Relaxed surfaces of Ga2Ge7Au4 (Amm2)

Miller indices refer to the conventional cell with roughly a = 4.0 Å, b = 4.0 Å, c = 33.8 Å. A slab's termination, or an adsorbate's site, needn't be the most stable one. Unless it was free, the lattice is the bulk crystal's, which may come from another functional.

A (001) slab (4 Au, 2 Ga and 7 Ge atoms), relaxed in RPBE with the first 7 atoms held:
13
Lattice="4.0931 0 0 0 4.1138 0 0 0 29.7867" pbc="T T F"
Ge 0 2.057 10.452
Ge 2.047 2.057 11.908
Ge 2.047 0 13.38
Ge 0 0 14.844
Ge 0 2.057 16.298
Ge 2.047 2.057 17.781
Ge 2.047 0 19.23
Au 0 2.057 7.12
Au 2.047 0 7.198
Ga 0 0 8.884
Ga 0 0 20.806
Au 0 2.057 22.485
Au 2.047 0 22.573

A (001) slab with OH added as an adsorbate (8 Au, 4 Ga, 14 Ge, 1 H and 1 O atoms), relaxed in RPBE with the first 20 atoms held:
28
Lattice="4.0931 4.1138 0 -4.0931 4.1138 0 0 0 29.7867" pbc="T T F"
Au 0 2.057 5.87
Au -2.047 4.114 5.948
Au 2.047 4.114 5.948
Au 0 6.171 5.87
Ga 0 0 7.634
Ga 0 4.114 7.634
Ge 0 2.057 9.202
Ge 0 6.171 9.202
Ge -2.047 2.057 10.658
Ge 2.047 2.057 10.658
Ge -2.047 4.114 12.13
Ge 2.047 4.114 12.13
Ge 0 0 13.594
Ge 0 4.114 13.594
Ge 0 2.057 15.048
Ge 0 6.171 15.048
Ge -2.047 2.057 16.531
Ge 2.047 2.057 16.531
Ge -2.047 4.114 17.98
Ge 2.047 4.114 17.98
Ga -3.985 4.166 19.614
Ga -0.108 4.166 19.614
Au 2.047 5.465 20.367
Au 0.405 2.15 21.316
Au -0.405 6.264 21.316
Au -2.047 3.92 21.438
O 2.047 2.911 22.645
H 2.047 3.886 22.627

A (001) slab with OH added as an adsorbate (8 Au, 4 Ga, 14 Ge, 1 H and 1 O atoms), relaxed in RPBE with the first 18 atoms held:
28
Lattice="4.0931 4.1138 0 -4.0931 4.1138 0 0 0 29.7867" pbc="T T F"
Au -2.047 4.114 5.964
Au 2.047 4.114 5.964
Au 0 2.057 6.051
Au 0 6.171 6.051
Ga 0 0 7.731
Ga 0 4.114 7.731
Ge -2.047 4.114 9.307
Ge 2.047 4.114 9.307
Ge -2.047 2.057 10.756
Ge 2.047 2.057 10.756
Ge 0 2.057 12.238
Ge 0 6.171 12.238
Ge 0 0 13.693
Ge 0 4.114 13.693
Ge -2.047 4.114 15.157
Ge 2.047 4.114 15.157
Ge -2.047 2.057 16.629
Ge 2.047 2.057 16.629
Ge -0.002 2.057 18.102
Ge 0.009 6.171 18.059
Ga 0.061 4.23 19.702
Ga 0.061 8.112 19.702
Au 1.336 2.057 20.47
Au -1.948 3.711 21.411
Au 2.145 4.516 21.411
Au -0.189 6.171 21.524
O -1.198 2.057 22.738
H -0.223 2.057 22.732

A (001) slab with OH added as an adsorbate (8 Au, 4 Ga, 14 Ge, 1 H and 1 O atoms), relaxed in RPBE with the first 20 atoms held:
28
Lattice="4.0931 4.1138 0 -4.0931 4.1138 0 0 0 29.7867" pbc="T T F"
Au 0 2.057 5.87
Au -2.047 4.114 5.948
Au 2.047 4.114 5.948
Au 0 6.171 5.87
Ga 0 0 7.634
Ga 0 4.114 7.634
Ge 0 2.057 9.202
Ge 0 6.171 9.202
Ge -2.047 2.057 10.658
Ge 2.047 2.057 10.658
Ge -2.047 4.114 12.13
Ge 2.047 4.114 12.13
Ge 0 0 13.594
Ge 0 4.114 13.594
Ge 0 2.057 15.048
Ge 0 6.171 15.048
Ge -2.047 2.057 16.531
Ge 2.047 2.057 16.531
Ge -2.047 4.114 17.98
Ge 2.047 4.114 17.98
Ga -4.075 4.114 19.513
Ga 0.04 4.114 19.577
Au 0.209 2.021 21.195
Au 0.209 6.206 21.195
Au 2.17 4.114 21.303
Au -1.705 4.114 21.483
O -3.279 4.114 22.991
H -2.832 4.114 23.858

A (001) slab (8 Au, 4 Ga and 14 Ge atoms), relaxed in RPBE with the first 20 atoms held:
26
Lattice="4.0931 4.1138 0 -4.0931 4.1138 0 0 0 29.7867" pbc="T T F"
Au 0 2.057 5.87
Au -2.047 4.114 5.948
Au 2.047 4.114 5.948
Au 0 6.171 5.87
Ga 0 0 7.634
Ga 0 4.114 7.634
Ge 0 2.057 9.202
Ge 0 6.171 9.202
Ge -2.047 2.057 10.658
Ge 2.047 2.057 10.658
Ge -2.047 4.114 12.13
Ge 2.047 4.114 12.13
Ge 0 0 13.594
Ge 0 4.114 13.594
Ge 0 2.057 15.048
Ge 0 6.171 15.048
Ge -2.047 2.057 16.531
Ge 2.047 2.057 16.531
Ge -2.047 4.114 17.98
Ge 2.047 4.114 17.98
Ga -0.001 0.007 19.595
Ga 0.001 4.121 19.595
Au 0.608 2.065 21.129
Au -0.608 6.179 21.129
Au -2.047 3.485 21.228
Au 2.047 4.759 21.227
